Relaxed crystal structures

Hf36Ni (P-3m1), no spin, relaxed in r2SCAN:
{"group": "P-3m1", "cell": {"a": 9.628, "c": 10.228}, "sites": [["Ni", "1a", 0, 0, 0], ["Hf", "6i", 0.1192, 0.8808, 0.1424], ["Hf", "6i", 0.4431, 0.5569, 0.1283], ["Hf", "6i", 0.7772, 0.2228, 0.1232], ["Hf", "6i", 0.1119, 0.8881, 0.6272], ["Hf", "6i", 0.4453, 0.5547, 0.6293], ["Hf", "6i", 0.7755, 0.2245, 0.6181]]}
